Relaxed surfaces of Hf4NbN4 (I4/m)

Miller indices refer to the conventional cell with roughly a = 7.1 Å, c = 4.6 Å. A slab's termination, or an adsorbate's site, needn't be the most stable one. Unless it was free, the lattice is the bulk crystal's, which may come from another functional.

A (310) slab with NH3 added as an adsorbate (H3Hf32N33Nb8), relaxed in r2SCAN with the first 36 atoms held:
76
Lattice="9.1015 0 0 2.2754 11.1467 0 0 0 21.7401" pbc="T T F"
N 4.551 8.914 6.132
N 9.101 8.914 6.132
N 4.551 4.468 6.194
N 9.101 4.468 6.194
N 2.275 6.67 6.212
N 6.826 6.67 6.212
N 2.275 11.134 6.199
N 6.826 11.134 6.199
Hf 2.275 4.455 6.328
Hf 6.826 4.455 6.328
Nb 4.551 2.206 6.438
Nb 9.101 2.206 6.438
Hf 4.551 6.712 6.365
Hf 9.101 6.712 6.365
Hf 2.275 8.924 6.378
Hf 6.826 8.924 6.378
Hf 4.551 11.054 6.383
Hf 9.101 11.054 6.383
N 2.275 4.485 8.423
N 6.826 4.485 8.423
N 2.275 0.025 8.516
N 6.826 0.025 8.516
Hf 2.275 2.237 8.498
N 4.551 2.205 8.51
Hf 6.826 2.237 8.498
N 9.101 2.205 8.51
Hf 4.551 4.447 8.475
Hf 9.101 4.447 8.475
N 4.551 6.641 8.456
N 9.101 6.641 8.456
Nb 4.551 8.908 8.531
Nb 9.101 8.908 8.531
Hf 2.275 11.111 8.535
Hf 6.826 11.111 8.535
Hf 2.275 6.71 8.563
Hf 6.826 6.71 8.563
Hf 2.276 0.007 10.748
N 4.551 0.025 10.731
N 9.102 0.024 10.731
N 2.276 2.207 10.731
N 6.826 2.208 10.725
Hf 4.541 2.264 10.712
Hf 9.111 2.263 10.711
Nb 2.276 4.458 10.711
Nb 6.826 4.469 10.706
Hf 4.55 6.67 10.676
Hf 9.103 6.665 10.674
Hf 9.101 11.141 10.745
N 2.277 6.733 10.783
N 6.826 6.738 10.781
Hf 2.276 8.929 10.761
N 4.55 8.898 10.818
Hf 6.825 8.93 10.762
N 9.101 8.889 10.813
Nb 4.581 0.009 12.804
Nb 9.07 0.007 12.803
Hf 2.276 2.317 12.944
Hf 6.827 2.328 12.86
Hf 4.553 4.456 12.852
Hf 9.1 4.455 12.851
Hf 2.276 6.662 12.871
Hf 6.826 6.666 12.87
Hf 4.55 8.927 12.915
Hf 9.101 8.916 12.91
N 4.565 2.242 13.04
N 9.087 2.24 13.04
N 4.552 6.708 13.028
N 9.101 6.702 13.025
N 2.272 8.904 13.041
N 6.83 8.905 13.041
N 2.276 4.46 13.106
N 6.826 4.464 13.107
N 2.269 2.044 15.313
H 2.276 1.036 15.45
H 1.437 2.413 15.764
H 3.087 2.427 15.777

A (310) slab with NH3 added as an adsorbate (H3Hf32N33Nb8), relaxed in r2SCAN with the first 36 atoms held:
76
Lattice="9.1015 0 0 2.2754 11.1467 0 0 0 21.7401" pbc="T T F"
N 4.551 8.914 6.132
N 9.101 8.914 6.132
N 4.551 4.468 6.194
N 9.101 4.468 6.194
N 2.275 6.67 6.212
N 6.826 6.67 6.212
N 2.275 11.134 6.199
N 6.826 11.134 6.199
Hf 2.275 4.455 6.328
Hf 6.826 4.455 6.328
Nb 4.551 2.206 6.438
Nb 9.101 2.206 6.438
Hf 4.551 6.712 6.365
Hf 9.101 6.712 6.365
Hf 2.275 8.924 6.378
Hf 6.826 8.924 6.378
Hf 4.551 11.054 6.383
Hf 9.101 11.054 6.383
N 2.275 4.485 8.423
N 6.826 4.485 8.423
N 2.275 0.025 8.516
N 6.826 0.025 8.516
Hf 2.275 2.237 8.498
N 4.551 2.205 8.51
Hf 6.826 2.237 8.498
N 9.101 2.205 8.51
Hf 4.551 4.447 8.475
Hf 9.101 4.447 8.475
N 4.551 6.641 8.456
N 9.101 6.641 8.456
Nb 4.551 8.908 8.531
Nb 9.101 8.908 8.531
Hf 2.275 11.111 8.535
Hf 6.826 11.111 8.535
Hf 2.275 6.71 8.563
Hf 6.826 6.71 8.563
N 4.55 0.024 10.73
N 9.102 0.024 10.727
N 2.273 2.203 10.721
N 6.829 2.202 10.721
Hf 4.55 2.26 10.702
Hf 9.102 2.251 10.713
Nb 2.276 4.475 10.71
Nb 6.826 4.472 10.705
Hf 4.549 6.666 10.674
Hf 9.104 6.663 10.675
Hf 4.535 11.138 10.747
Hf 9.116 11.139 10.749
N 2.276 6.747 10.782
N 6.826 6.738 10.78
Hf 2.275 8.939 10.778
N 4.548 8.894 10.82
Hf 6.827 8.932 10.762
N 9.103 8.893 10.82
Nb 4.55 0.028 12.802
Hf 2.285 2.34 12.848
Hf 6.818 2.341 12.847
Nb 9.099 0.021 12.893
Hf 4.549 4.459 12.859
Hf 9.103 4.461 12.869
Hf 2.276 6.66 12.872
Hf 6.826 6.661 12.869
Hf 4.562 8.906 12.911
Hf 9.089 8.908 12.911
N 4.551 2.248 13.039
N 9.1 2.268 13.038
N 4.553 6.705 13.029
N 9.1 6.705 13.031
N 2.276 8.894 13.048
N 6.826 8.903 13.043
N 2.277 4.467 13.12
N 6.826 4.468 13.113
N 9.096 0.126 15.284
H 9.114 1.115 15.513
H 3.085 10.842 15.704
H 10.537 10.874 15.697
